Relaxed point defects in Ir19Al17Si25 (I-4m2)

Each is one defect in a periodic cell, named by the atoms that it adds and removes. Nearby atoms may have rearranged, and its site needn't be the most stable one. Unless it was free, the lattice is the bulk crystal's, which may come from another functional.

One Ir vacancy (Al17Ir18Si25), relaxed in r2SCAN:
60
Lattice="-8.5098 0 0 4.2549 4.2549 12.7078 17.0197 17.0197 25.4156" pbc="T T T"
Ir -4.255 1.419 4.228
Al 0 2.125 4.246
Si -5.633 2.842 5.645
Si -2.877 2.842 5.645
Si 0 4.255 6.354
Ir 4.255 4.255 7.071
Ir 0 2.838 8.403
Al -2.13 4.255 8.461
Al 2.13 4.255 8.461
Ir 4.255 4.255 9.901
Al 0 4.255 10.541
Si 2.865 5.658 11.325
Si 5.645 5.658 11.325
Ir -1.418 4.255 12.689
Ir 1.418 4.255 12.689
Al 0 6.384 12.702
Ir 4.255 7.092 12.726
Al 2.126 8.51 12.714
Al 6.384 8.51 12.714
Si -2.852 5.645 14.09
Si 2.852 5.645 14.09
Ir 8.51 8.51 14.134
Al 4.255 8.51 14.874
Si 1.406 7.128 15.573
Si 7.104 7.128 15.573
Si 1.406 9.892 15.573
Si 7.104 9.892 15.573
Ir 2.838 8.51 17.013
Ir 5.671 8.51 17.013
Al 4.255 10.64 16.954
Si 7.132 9.923 18.353
Si 9.888 9.923 18.353
Al 8.51 12.765 19.062
Si 5.668 11.387 19.771
Si 11.352 11.387 19.771
Ir 4.255 9.926 21.11
Al 8.51 10.639 21.191
Ir 7.091 12.765 21.188
Ir 9.929 12.765 21.188
Si 2.873 11.359 22.551
Si 5.637 11.359 22.551
Si 11.383 14.171 22.551
Si 14.147 14.171 22.551
Al 8.51 12.765 23.315
Ir 12.765 12.765 23.989
Si 7.12 15.617 24.033
Si 9.9 15.617 24.033
Ir 8.51 14.183 25.434
Al 12.765 14.891 25.409
Si 9.913 15.629 26.798
Si 15.617 15.629 26.798
Al 12.765 17.02 27.516
Ir 17.02 17.02 28.222
Ir 12.765 15.601 29.643
Al 10.639 17.02 29.64
Al 14.89 17.02 29.64
Ir 17.02 17.02 31.053
Si 9.923 18.397 32.479
Si 15.607 18.397 32.479
Al 12.765 19.145 33.899
